Relaxed point defects in CaAl2O4 (Pnma)

Each is one defect in a periodic cell, named by the atoms that it adds and removes. Nearby atoms may have rearranged, and its site needn't be the most stable one. Unless it was free, the lattice is the bulk crystal's, which may come from another functional.

Na in place of one Ca atom (Al32Ca15NaO64, charge +1), loosely relaxed in r2SCAN:
112
Lattice="-8.907 -5.7335 0 8.907 -5.7335 0 0 -5.7335 10.3142" pbc="T T T"
O 1.424 -9.333 0.108
O -7.868 -6.464 0.168
O 1.047 -6.443 0.193
O 1.009 -3.575 0.202
O 2.936 -9.373 0.377
O -5.114 -6.492 0.739
O 3.767 -3.579 0.731
O 3.769 -6.43 0.755
Al -3.921 -7.909 1.143
Al -0.68 -6.459 1.064
Al 8.259 -6.425 1.068
Al -0.712 -3.577 1.052
Al -0.847 -9.327 1.161
Al 5.106 -7.73 1.183
Al -3.86 -5.177 1.197
Al 4.985 -4.989 1.152
O -2.762 -3.58 1.542
O -2.661 -9.314 1.596
Ca -6.747 -7.811 1.618
O -2.598 -6.495 1.572
O 6.306 -6.397 1.574
Ca 2.157 -4.977 1.617
Na 2.121 -10.853 1.748
Ca 2.12 -7.841 1.751
O -0.232 -10.723 2.236
O -0.217 -7.904 2.234
O -0.238 -5.012 2.223
O -0.237 -2.148 2.224
O -4.672 -7.883 2.934
O 4.22 -7.905 2.868
O -4.672 -4.999 2.884
O 4.231 -5.015 2.933
O 1.814 -12.197 3.627
Ca -2.284 -10.753 3.578
O 1.814 -9.297 3.634
Ca -2.303 -7.876 3.576
Ca 6.636 -7.886 3.575
O 1.813 -6.435 3.61
Ca -2.285 -5.01 3.567
O 1.819 -3.581 3.595
Al 0.582 -10.741 4.005
Al -8.34 -7.875 4.027
Al 0.556 -5.013 4.025
Al -5.165 -9.311 4.097
Al 3.725 -9.328 4.082
Al 0.544 -7.896 4.063
Al -5.186 -6.446 4.084
Al 3.737 -6.439 4.104
O -0.681 -12.181 4.419
O -0.692 -9.311 4.429
O -0.684 -6.452 4.421
O -0.678 -3.582 4.418
O -3.429 -9.317 4.962
O 5.479 -9.314 4.951
O 5.478 -6.458 4.953
O -3.431 -6.44 4.958
O 3.457 -10.746 5.339
O 3.46 -7.883 5.333
O -5.452 -10.754 5.352
O -5.451 -7.878 5.352
O 0.678 -13.614 5.912
O 0.681 -10.743 5.904
O 0.678 -7.885 5.923
O 0.678 -5.019 5.906
Al -3.719 -10.752 6.217
Al 5.188 -10.748 6.219
Al -3.721 -7.877 6.216
Al 5.19 -7.887 6.22
Al -0.549 -12.174 6.299
Al -0.557 -9.321 6.316
Al 8.36 -9.315 6.306
Al -0.555 -6.452 6.311
O -1.804 -13.619 6.748
Ca 2.304 -12.166 6.723
Ca -6.625 -9.318 6.692
Ca 2.305 -6.466 6.731
O -1.806 -5.012 6.748
O -1.819 -10.751 6.75
Ca 2.302 -9.317 6.752
O -1.821 -7.883 6.752
O -4.191 -12.178 7.398
O 4.71 -12.188 7.401
O -4.214 -9.316 7.375
O 4.694 -9.319 7.38
O 0.273 -15.053 8.119
O 0.217 -12.162 8.093
O 0.221 -9.317 8.103
O 0.211 -6.467 8.088
O 2.629 -13.569 8.604
O -6.274 -10.804 8.584
Ca -2.156 -12.187 8.715
O 2.649 -10.743 8.736
Ca -2.186 -9.317 8.731
Ca 6.786 -9.321 8.703
O 2.655 -7.894 8.728
Ca -2.153 -6.446 8.72
Al -5.077 -9.325 9.038
Al 0.787 -13.561 9.182
Al -5.032 -12.191 9.172
Al 3.875 -12.177 9.168
Al -8.106 -10.817 9.205
Al 3.918 -9.316 9.156
Al 0.731 -10.734 9.253
Al 0.729 -7.891 9.253
O -3.731 -13.624 9.575
O 5.163 -10.758 9.587
O -3.882 -10.665 9.671
O -3.888 -7.966 9.67
O -0.892 -16.403 10.146
O -1.029 -10.763 10.127
O -1.042 -7.872 10.131
O -0.883 -13.7 10.15

Na in place of one Ca atom (Al64Ca31NaO128, charge -1), relaxed in r2SCAN:
224
Lattice="-8.907 0 10.3142 -8.907 0 -10.3142 -8.907 -11.467 0" pbc="T T T"
O -14.045 -6.457 -9.571
Al -9.608 -0.704 -9.256
Al -12.812 -5.022 -9.169
Ca -15.656 -7.98 -8.703
O -11.549 -3.584 -8.734
O -18.071 -10.75 -8.086
O -9.138 -2.147 -8.09
O -13.588 -7.884 -7.376
O -13.591 -5.019 -7.377
Ca -20.096 -10.75 -6.769
Ca -11.201 -5.015 -6.768
Ca -11.198 -2.147 -6.77
O -16 -9.304 -6.7
O -16.002 -6.449 -6.729
O -7.093 -0.729 -6.7
Al -17.229 -10.75 -6.346
Al -17.254 -7.891 -6.298
Al -8.348 -2.142 -6.298
Al -14.096 -9.327 -6.228
Al -14.089 -6.458 -6.217
Al -14.086 -3.584 -6.215
O -18.498 -9.312 -5.901
O -9.59 -3.584 -5.896
O -9.592 -0.721 -5.9
O -12.342 -9.314 -5.35
O -12.343 -6.447 -5.355
O -12.343 -3.582 -5.357
O -12.345 -0.716 -5.357
O -14.374 -10.75 -4.952
O -14.375 -7.88 -4.952
O -14.376 -5.016 -4.958
O -14.376 -2.149 -4.958
O -17.124 -10.75 -4.424
O -17.128 -7.877 -4.409
O -17.127 -5.015 -4.414
O -8.22 -5.018 -4.414
O -8.222 -2.156 -4.409
Al -21.541 -10.75 -4.095
Al -12.639 -10.75 -4.101
Al -12.638 -7.886 -4.1
Al -12.635 -5.016 -4.099
Al -12.633 -2.148 -4.097
Al -18.357 -9.324 -4.026
Al -18.362 -6.452 -4.013
Al -9.456 -6.451 -4.011
Al -9.455 -3.582 -4.013
Al -9.451 -0.709 -4.025
O -19.625 -10.75 -3.582
Ca -15.518 -9.317 -3.553
O -19.623 -7.885 -3.58
O -10.72 -7.881 -3.578
O -10.718 -5.016 -3.579
O -10.716 -2.149 -3.58
Ca -6.612 -0.716 -3.553
Ca -15.516 -6.45 -3.544
Ca -15.516 -3.582 -3.545
Ca -6.609 -3.584 -3.544
O -22.034 -9.315 -2.936
O -13.129 -9.316 -2.928
O -13.128 -6.449 -2.932
O -13.129 -3.586 -2.936
O -13.127 -0.718 -2.936
O -4.222 -0.717 -2.928
O -17.585 -9.316 -2.224
O -8.675 -6.451 -2.221
O -17.582 -6.448 -2.22
O -17.582 -3.583 -2.221
O -8.676 -3.586 -2.22
O -8.678 -0.717 -2.224
O -24.072 -10.75 -1.596
O -15.176 -10.75 -1.575
Ca -19.974 -9.32 -1.61
Ca -11.057 -9.32 -1.604
O -15.173 -7.881 -1.575
Ca -11.063 -6.45 -1.608
Ca -19.968 -6.449 -1.611
O -15.17 -5.015 -1.576
O -6.263 -5.018 -1.577
Ca -11.062 -3.584 -1.611
O -15.168 -2.151 -1.586
O -6.267 -2.152 -1.576
Ca -11.067 -0.713 -1.61
Ca -2.15 -0.714 -1.604
Al -17.092 -10.75 -1.06
Al -22.819 -9.323 -1.132
Al -13.91 -9.317 -1.142
Al -17.089 -7.883 -1.058
Al -8.182 -7.894 -1.052
Al -13.909 -6.449 -1.139
Al -17.086 -5.011 -1.054
Al -8.179 -5.023 -1.054
Al -13.91 -3.576 -1.139
Al -5.003 -3.585 -1.14
Al -8.182 -2.15 -1.058
Al -17.089 -2.139 -1.052
Al -13.913 -0.711 -1.133
Al -5.004 -0.716 -1.142
O -21.572 -7.876 -0.751
O -12.666 -2.157 -0.751
O -21.583 -10.75 -0.742
O -12.677 -10.75 -0.739
O -12.676 -7.882 -0.74
O -12.675 -5.016 -0.74
O -3.77 -2.151 -0.741
O -18.829 -10.75 -0.2
O -9.928 -10.75 -0.199
O -18.828 -7.881 -0.199
O -9.932 -7.879 -0.198
O -18.828 -5.015 -0.197
O -9.921 -5.019 -0.197
O -18.839 -2.155 -0.198
O -9.921 -2.152 -0.199
O -16.801 -9.315 0.202
O -7.898 -9.313 0.18
O -7.888 -6.459 0.201
O -16.797 -6.445 0.202
O -16.795 -3.574 0.201
O -7.89 -3.588 0.202
O -16.805 -0.721 0.18
O -7.894 -0.718 0.202
O -22.937 -9.309 0.734
O -14.048 -9.316 0.743
O -14.046 -6.446 0.745
O -14.045 -3.576 0.743
O -5.139 -3.587 0.745
O -14.029 -0.725 0.734
O -5.141 -0.717 0.743
Al -12.804 -10.75 1.146
Al -18.549 -9.318 1.062
Al -9.608 -9.33 1.059
Al -21.722 -7.893 1.139
Al -12.807 -7.884 1.145
Al -9.626 -6.459 1.059
Al -18.54 -6.447 1.06
Al -12.812 -5.011 1.146
Al -18.533 -3.574 1.059
Al -9.632 -3.586 1.06
Al -12.814 -2.14 1.139
Al -3.9 -2.149 1.144
Al -9.642 -0.715 1.062
Al -21.787 -10.75 1.163
Na -24.567 -10.751 1.595
Ca -15.659 -10.75 1.612
O -20.452 -9.311 1.583
O -11.553 -9.315 1.579
Ca -15.657 -7.876 1.612
O -20.454 -6.447 1.579
O -11.549 -6.449 1.581
Ca -15.656 -4.984 1.612
Ca -6.749 -5.049 1.612
O -11.546 -3.586 1.579
Ca -6.751 -2.158 1.612
Ca -15.656 -2.054 1.611
O -11.545 -0.723 1.583
O -2.646 -0.719 1.579
O -18.043 -10.75 2.226
O -18.043 -7.881 2.224
O -9.137 -7.886 2.225
O -18.044 -5.013 2.223
O -9.137 -5.02 2.223
O -9.136 -2.152 2.224
O -13.595 -10.75 2.933
O -13.593 -7.881 2.934
O -13.591 -5.014 2.937
O -4.687 -2.152 2.934
O -13.588 -2.149 2.939
O -22.475 -10.75 2.953
Ca -20.12 -10.75 3.538
Ca -20.115 -7.886 3.546
Ca -11.197 -7.886 3.544
Ca -11.201 -5.018 3.546
Ca -11.208 -2.148 3.546
O -16.002 -9.315 3.579
O -16.002 -6.448 3.58
O -16.002 -3.584 3.586
O -7.095 -3.585 3.581
O -7.095 -0.718 3.579
Al -17.267 -10.75 4.014
Al -17.266 -7.883 4.014
Al -17.263 -5.013 4.014
Al -8.356 -5.02 4.014
Al -8.359 -2.15 4.015
Al -14.085 -9.317 4.097
Al -14.086 -6.449 4.099
Al -14.089 -3.575 4.097
Al -14.096 -0.706 4.086
Al -5.178 -0.716 4.098
O -18.499 -9.316 4.419
O -18.499 -6.449 4.417
O -9.59 -6.449 4.418
O -9.592 -3.584 4.417
O -9.593 -0.717 4.419
O -12.345 -9.318 4.957
O -12.343 -6.452 4.957
O -12.343 -3.586 4.96
O -12.342 -0.719 4.964
O -14.374 -10.75 5.355
O -14.375 -7.884 5.356
O -14.375 -5.017 5.357
O -14.375 -2.154 5.362
O -17.128 -10.75 5.895
O -17.128 -7.883 5.898
O -8.222 -2.151 5.898
Al -12.633 -7.885 6.218
Al -12.634 -5.017 6.215
Al -12.638 -2.147 6.214
Al -18.363 -9.32 6.307
Al -9.456 -3.583 6.303
Al -9.457 -0.713 6.307
O -19.63 -10.75 6.736
O -10.718 -5.018 6.736
O -10.72 -2.153 6.736
Ca -15.517 -9.32 6.771
Ca -15.516 -6.451 6.769
Ca -6.61 -0.714 6.772
O -13.128 -6.448 7.378
O -13.128 -3.585 7.382
O -17.582 -9.317 8.085
O -8.675 -0.716 8.085
O -15.168 -7.882 8.729
Ca -11.063 -3.583 8.706
Al -13.91 -6.458 9.175
Al -17.062 -10.751 9.29
O -12.675 -5.018 9.574
